Relaxed surfaces of Mn4Ir3Ge (Pmmm)

Miller indices refer to the conventional cell with roughly a = 3.8 Å, b = 3.9 Å, c = 7.6 Å. A slab's termination, or an adsorbate's site, needn't be the most stable one. Unless it was free, the lattice is the bulk crystal's, which may come from another functional.

A (111) slab (10 Ge, 30 Ir and 40 Mn atoms, net moment 3.5 μB), relaxed in r2SCAN:
80
Lattice="5.3399 0 0 -0.5317 16.5915 0 0 0 26.9038" pbc="T T F"
Mn 0.989 16.049 7.137
Mn 3.611 16.006 7.174
Mn 2.554 5.407 7.732
Mn -0.354 13.763 7.817
Ir -0.093 5.35 8.016
Ir 2.338 13.881 7.991
Ge 4.04 3.123 8.386
Ge 1.107 11.551 8.467
Ir 1.38 3.184 8.594
Ir 3.71 11.624 8.645
Ir 2.942 0.879 8.933
Mn 2.594 9.278 8.93
Mn 0.243 0.889 8.979
Ir -0.095 9.357 9.198
Mn 1.359 7.059 9.433
Mn 4.051 7.063 9.482
Mn 1.163 15.317 9.734
Mn 3.858 15.27 9.728
Ir 2.989 4.808 10.265
Mn 0.294 4.755 10.355
Ir 0.016 13.088 10.426
Mn 2.655 13.096 10.454
Ir 4.394 2.429 10.883
Ge 1.751 2.386 10.958
Ir 1.532 10.769 10.984
Ge 4.131 10.769 11.037
Mn 3.187 0.119 11.525
Mn 0.307 8.402 11.499
Ir 2.972 8.392 11.456
Ir 0.506 0.089 11.592
Mn 1.741 6.179 12.083
Mn 4.405 6.187 12.096
Mn 1.458 14.488 12.282
Mn 4.126 14.477 12.278
Ir 0.543 3.919 12.804
Mn 3.213 3.921 12.763
Mn 0.28 12.225 12.917
Ir 2.937 12.267 12.941
Ir 2 1.596 13.452
Ge 4.67 1.596 13.452
Ge 1.734 9.891 13.452
Ir 4.404 9.891 13.452
Ir 0.53 7.516 13.963
Mn 3.187 7.558 13.987
Mn 0.254 15.862 14.141
Ir 2.925 15.864 14.099
Mn 2.01 5.295 14.622
Mn 4.681 5.305 14.626
Mn 1.726 13.603 14.82
Mn 4.402 13.596 14.808
Ir 3.493 3.102 15.311
Mn 0.812 3.072 15.378
Ir 0.496 11.391 15.448
Mn 3.161 11.381 15.405
Ge 2.248 0.805 15.945
Ir 1.936 9.014 15.92
Ge 4.677 9.013 15.867
Ir 4.945 0.762 16.021
Mn 0.813 6.687 16.45
Ir 3.451 6.695 16.478
Mn 3.174 15.027 16.548
Ir 0.479 14.975 16.639
Mn 2.305 4.466 17.17
Mn 4.95 4.513 17.176
Mn 4.756 12.72 17.422
Mn 2.108 12.724 17.471
Ir 3.562 10.426 17.706
Mn 3.756 2.302 17.925
Ir 1.057 2.312 17.971
Mn 0.873 10.505 17.973
Ir 2.62 0.007 18.31
Ir -0.242 8.159 18.259
Ge 2.36 8.232 18.437
Ge 5.299 0.068 18.517
Ir 1.13 5.901 18.913
Ir 3.561 14.433 18.888
Mn 3.821 6.02 19.087
Mn 0.913 14.375 19.172
Mn 5.197 3.776 19.73
Mn 2.479 3.733 19.767
